Relaxed crystal structures

Br (Cmce), relaxed in r2SCAN+rVV10:
{"group": "Cmce", "cell": {"a": 6.752, "b": 4.167, "c": 8.669}, "sites": [["Br", "8f", 0, 0.1454, 0.1167]]}

AsSeBr (P3m1), relaxed in r2SCAN+rVV10:
{"group": "P3m1", "cell": {"a": 3.763, "c": 6.288}, "sites": [["As", "1a", 0, 0, 0], ["Se", "1c", "2/3", "1/3", 0.2264], ["Br", "1b", "1/3", "2/3", 0.7099]]}

Te2Br (Cm), relaxed in r2SCAN+rVV10:
{"group": "Cm", "cell": {"a": 13.921, "b": 4.023, "c": 7.504, "beta": 100.48}, "sites": [["Te", "2a", 0.0427, 0, 0.1952], ["Te", "2a", 0.9333, 0, 0.8073], ["Te", "2a", 0.6825, 0, 0.1702], ["Te", "2a", 0.5558, 0, 0.7005], ["Br", "2a", 0.3445, 0, 0.1734], ["Br", "2a", 0.2042, 0, 0.6439]]}

BrF (P1), relaxed in r2SCAN+rVV10:
{"group": "P1", "cell": {"a": 5.63, "b": 7.925, "c": 3.981, "alpha": 97.54, "beta": 130.81, "gamma": 74.28}, "sites": [["Br", "1a", 0, 0, 0], ["Br", "1a", 0.6029, 0.3081, 0.0338], ["Br", "1a", 0.7515, 0.5449, 0.0048], ["F", "1a", 0.2209, 0.7989, 0.9663], ["F", "1a", 0.2773, 0.116, 0.0706], ["F", "1a", 0.7336, 0.8739, -0.0719]]}
